Relaxed structures from a DFT study of CH2CCHC adsorbed on Ru(10-15)

They can include metastable forms and reference structures, such as a clean host or a free molecule. Learned potentials proposed many of the starting structures, and made any amorphous part.

A slab (C4H3Ru80), relaxed in rev-vdW-DF2 with the first 40 atoms held:
87
Lattice="12.5651 0 0 -1.1695 10.7792 0 0 0 22.5" pbc="T T F"
Ru 6.883 0.747 6
Ru 6.591 3.442 6
Ru 6.299 6.136 6
Ru 6.006 8.831 6
Ru 0.308 0.034 6.134
Ru 0.016 2.728 6.134
Ru -0.276 5.423 6.134
Ru -0.569 8.118 6.134
Ru 4.544 1.856 6.804
Ru 4.252 4.551 6.804
Ru 3.96 7.246 6.804
Ru 3.667 9.941 6.804
Ru 10.535 1.143 6.937
Ru 10.242 3.838 6.937
Ru 9.95 6.533 6.937
Ru 9.657 9.227 6.937
Ru 2.498 0.271 7.607
Ru 2.205 2.966 7.607
Ru 1.913 5.661 7.607
Ru 1.621 8.355 7.607
Ru 8.196 2.252 7.741
Ru 7.903 4.947 7.741
Ru 7.611 7.642 7.741
Ru 7.318 10.337 7.741
Ru 0.159 1.381 8.411
Ru -0.134 4.075 8.411
Ru -0.426 6.77 8.411
Ru -0.718 9.465 8.411
Ru 6.149 0.667 8.544
Ru 5.857 3.362 8.544
Ru 5.564 6.057 8.544
Ru 5.272 8.752 8.544
Ru 10.385 2.49 9.214
Ru 10.092 5.185 9.214
Ru 9.8 7.88 9.214
Ru 9.508 10.574 9.214
Ru 3.81 1.777 9.348
Ru 3.518 4.471 9.348
Ru 3.225 7.166 9.348
Ru 2.933 9.861 9.348
Ru 8.331 0.912 9.997
Ru 8.055 3.598 10.015
Ru 7.764 6.296 10.011
Ru 7.473 8.992 10.025
Ru 1.767 0.186 10.112
Ru 1.475 2.889 10.116
Ru 1.185 5.582 10.111
Ru 0.891 8.275 10.117
Ru 6.003 2.015 10.796
Ru 5.704 4.718 10.795
Ru 5.411 7.397 10.797
Ru 5.128 10.102 10.797
Ru 11.67 3.993 10.936
Ru 11.382 6.682 10.934
Ru 11.095 9.391 10.94
Ru 11.99 1.296 10.959
Ru 3.927 0.424 11.636
Ru 3.634 3.127 11.642
Ru 3.35 5.82 11.633
Ru 3.053 8.502 11.641
Ru 9.339 5.091 11.744
Ru 9.045 7.795 11.742
Ru 8.775 10.448 11.743
Ru 9.655 2.453 11.787
Ru 1.627 1.549 12.313
Ru 1.297 4.235 12.334
Ru 0.982 6.93 12.322
Ru 0.731 9.6 12.326
Ru 7.228 3.548 12.476
Ru 6.969 6.21 12.476
Ru 6.653 8.869 12.474
Ru 7.483 0.81 12.588
Ru 11.995 2.665 13.126
Ru 11.595 5.359 13.094
Ru 11.315 8.023 13.086
C 9.358 1.031 13.204
Ru 5.298 1.947 13.233
Ru 5.014 4.637 13.232
Ru 4.728 7.325 13.236
Ru 4.424 10.014 13.234
Ru 11.077 10.734 13.169
C 10.203 0.614 14.281
C 11.421 1.327 14.576
H 8.683 10.598 14.956
C 12.444 0.639 15.293
H 0.807 1.152 15.547
H 11.003 10.584 15.956

A slab (C4H3Ru80), relaxed in rev-vdW-DF2 with the first 40 atoms held:
87
Lattice="12.5651 0 0 -1.1695 10.7792 0 0 0 22.5" pbc="T T F"
Ru 6.883 0.747 6
Ru 6.591 3.442 6
Ru 6.299 6.136 6
Ru 6.006 8.831 6
Ru 0.308 0.034 6.134
Ru 0.016 2.728 6.134
Ru -0.276 5.423 6.134
Ru -0.569 8.118 6.134
Ru 4.544 1.856 6.804
Ru 4.252 4.551 6.804
Ru 3.96 7.246 6.804
Ru 3.667 9.941 6.804
Ru 10.535 1.143 6.937
Ru 10.242 3.838 6.937
Ru 9.95 6.533 6.937
Ru 9.657 9.227 6.937
Ru 2.498 0.271 7.607
Ru 2.205 2.966 7.607
Ru 1.913 5.661 7.607
Ru 1.621 8.355 7.607
Ru 8.196 2.252 7.741
Ru 7.903 4.947 7.741
Ru 7.611 7.642 7.741
Ru 7.318 10.337 7.741
Ru 0.159 1.381 8.411
Ru -0.134 4.075 8.411
Ru -0.426 6.77 8.411
Ru -0.718 9.465 8.411
Ru 6.149 0.667 8.544
Ru 5.857 3.362 8.544
Ru 5.564 6.057 8.544
Ru 5.272 8.752 8.544
Ru 10.385 2.49 9.214
Ru 10.092 5.185 9.214
Ru 9.8 7.88 9.214
Ru 9.508 10.574 9.214
Ru 3.81 1.777 9.348
Ru 3.518 4.471 9.348
Ru 3.225 7.166 9.348
Ru 2.933 9.861 9.348
Ru 8.35 0.907 10.011
Ru 8.056 3.605 10.019
Ru 7.749 6.287 9.998
Ru 7.477 8.988 10.027
Ru 1.768 0.19 10.112
Ru 1.476 2.882 10.114
Ru 1.184 5.577 10.109
Ru 0.888 8.276 10.116
Ru 5.995 2.005 10.798
Ru 5.713 4.705 10.794
Ru 5.417 7.404 10.796
Ru 5.122 10.105 10.794
Ru 11.966 1.298 10.935
Ru 11.679 4.004 10.944
Ru 11.09 9.39 10.912
Ru 11.411 6.7 10.956
Ru 3.932 0.434 11.635
Ru 3.632 3.111 11.639
Ru 3.344 5.811 11.636
Ru 3.049 8.514 11.638
Ru 9.63 2.416 11.742
Ru 8.755 10.497 11.743
Ru 9.379 5.06 11.784
Ru 9.062 7.846 11.764
Ru 1.57 1.517 12.322
Ru 1.313 4.224 12.321
Ru 1.046 6.916 12.324
Ru 0.709 9.617 12.337
Ru 7.553 0.819 12.475
Ru 7.237 3.475 12.478
Ru 6.644 8.936 12.473
Ru 6.88 6.201 12.578
Ru 11.892 2.639 13.09
Ru 11.693 5.313 13.149
Ru 11.016 10.744 13.088
Ru 5.311 1.937 13.236
Ru 5.003 4.622 13.234
C 8.755 6.37 13.195
Ru 4.709 7.338 13.234
Ru 11.416 8.055 13.155
Ru 4.428 10.03 13.229
C 9.441 7.096 14.215
C 10.805 6.754 14.55
H 8.876 7.763 14.878
C 11.368 5.729 15.324
H -0.177 5.83 15.702
H 10.712 5.053 15.883

A slab (C4H3Ru80), relaxed in rev-vdW-DF2 with the first 40 atoms held:
87
Lattice="12.5651 0 0 -1.1695 10.7792 0 0 0 22.5" pbc="T T F"
Ru 6.883 0.747 6
Ru 6.591 3.442 6
Ru 6.299 6.136 6
Ru 6.006 8.831 6
Ru 0.308 0.034 6.134
Ru 0.016 2.728 6.134
Ru -0.276 5.423 6.134
Ru -0.569 8.118 6.134
Ru 4.544 1.856 6.804
Ru 4.252 4.551 6.804
Ru 3.96 7.246 6.804
Ru 3.667 9.941 6.804
Ru 10.535 1.143 6.937
Ru 10.242 3.838 6.937
Ru 9.95 6.533 6.937
Ru 9.657 9.227 6.937
Ru 2.498 0.271 7.607
Ru 2.205 2.966 7.607
Ru 1.913 5.661 7.607
Ru 1.621 8.355 7.607
Ru 8.196 2.252 7.741
Ru 7.903 4.947 7.741
Ru 7.611 7.642 7.741
Ru 7.318 10.337 7.741
Ru 0.159 1.381 8.411
Ru -0.134 4.075 8.411
Ru -0.426 6.77 8.411
Ru -0.718 9.465 8.411
Ru 6.149 0.667 8.544
Ru 5.857 3.362 8.544
Ru 5.564 6.057 8.544
Ru 5.272 8.752 8.544
Ru 10.385 2.49 9.214
Ru 10.092 5.185 9.214
Ru 9.8 7.88 9.214
Ru 9.508 10.574 9.214
Ru 3.81 1.777 9.348
Ru 3.518 4.471 9.348
Ru 3.225 7.166 9.348
Ru 2.933 9.861 9.348
Ru 8.351 0.904 10.005
Ru 8.056 3.601 10.01
Ru 7.758 6.297 10.016
Ru 7.471 8.997 10.002
Ru 1.77 0.19 10.117
Ru 1.477 2.884 10.117
Ru 1.159 5.582 10.103
Ru 0.893 8.269 10.126
Ru 5.999 2.019 10.796
Ru 5.693 4.7 10.814
Ru 5.414 7.405 10.797
Ru 5.125 10.096 10.797
Ru 11.966 1.296 10.934
Ru 11.678 3.995 10.928
Ru 11.394 6.686 10.933
Ru 11.094 9.384 10.934
Ru 3.635 3.103 11.618
Ru 3.374 5.826 11.608
Ru 3.059 8.525 11.649
Ru 3.922 0.433 11.658
Ru 9.621 2.399 11.742
Ru 8.758 10.494 11.738
Ru 9.303 5.103 11.762
Ru 9.024 7.804 11.75
Ru 1.573 1.534 12.331
Ru 0.699 9.609 12.332
Ru 1.249 4.152 12.392
Ru 0.971 6.96 12.435
Ru 7.558 0.831 12.465
Ru 7.283 3.507 12.472
Ru 7.002 6.209 12.46
Ru 6.689 8.902 12.478
Ru 11.873 2.651 13.079
Ru 11.468 5.325 13.085
Ru 11.291 8.037 13.074
Ru 11.018 10.736 13.08
Ru 5.333 1.943 13.23
Ru 4.447 10.054 13.233
Ru 5.003 4.597 13.311
C 2.253 5.637 13.331
Ru 4.724 7.476 13.287
C 3.074 5.376 14.483
C 4.34 6.038 14.685
H 2.701 4.689 15.259
C 5.365 5.34 15.393
H 6.329 5.818 15.57
H 5.089 4.563 16.118
